Trigonal Ta3Mn8Mg from first principles

This crystal was modelled from Ta3Mn8Zn (P3m1; itself a constructed crystal) by replacing Zn by Mg.

How was it computed?
Our DFT code relaxed the cell in PBEsol, with our DFT code's soft PAW datasets, plane waves to 420 eV, Gaussian smearing of 0.1 eV. That geometry also served for r2SCAN (VASP). A copy was also relaxed with the machine-learned potential MACE-MPA-0.

Computing times, on virtual CPUs of a shared AMD EPYC server
Method | k-points | One run
PBEsol (our DFT code) | 8×8×4 | 2.1 min on 1 CPU
r2SCAN (VASP) | 8×8×4 | not given
MACE-MPA-0 | n/a | under 1 s on 1 CPU
PBEsol+DMFT (w2dynamics) | 8×8×4 | not given
One run is the wall time to compute the 12-atom cell from scratch, at fixed geometry with those k-points, plus any analysis of its bands, orbitals and charges, which differs between methods. DMFT's k-points and times are for primitive cells, which can have fewer atoms, and one run covers its bands and all the iterations of its loop.

The formation energy's elemental references include antiferromagnetic fcc Mn. The spins were started parallel, and another order may lie lower.

Where are the atoms?
data_Ta3Mn8Mg
_symmetry_space_group_name_H-M 'P3m1'
_symmetry_Int_Tables_number 156
_cell_length_a 4.729
_cell_length_b 4.729
_cell_length_c 7.806
_cell_angle_alpha 90
_cell_angle_beta 90
_cell_angle_gamma 120
loop_
_atom_site_label
_atom_site_fract_x
_atom_site_fract_y
_atom_site_fract_z
Mn1 0.6667 0.3333 0.4347
Mn2 0.6667 0.3333 0.9417
Mn3 0.0126 0.5063 0.192
Mn4 0.3243 0.1622 0.6905
Mg1 0.3333 0.6667 0.8794
Ta1 0 0 0.0012
Ta2 0 0 0.3778
Ta3 0.3333 0.6667 0.5135

What does the calculation predict?
Formation energy (eV/atom): PBEsol gives −0.187, MACE-MPA-0 gives −0.168
Spin moment per atom (μB): PBEsol gives 0.07, r2SCAN gives 0.59
Volume per atom (Å³): PBEsol gives 12.60, MACE-MPA-0 gives 13.11
Bulk modulus (GPa): MACE-MPA-0 gives 189

It has no band gap in PBEsol, and the states at the Fermi level are mainly Mn d. The hybrid HSE06 in our DFT code has no result, as its electronic state failed the program's own checks. The hybrid HSEsol in our DFT code has no result, as its electronic state failed the program's own checks. Dynamical mean-field theory (PBEsol+DMFT in w2dynamics; U = 6 eV and J = 0.76 eV on Mn d) describes the paramagnet at 600 K. Such results depend on U and J. The paramagnet is a Fermi liquid. It has a mass enhancement of 1.5 and unscreened d moments of up to 0.7 μB.

What is known of its stability?
At 0 K, MACE-MPA-0 finds no imaginary vibration in a supercell of 48 atoms.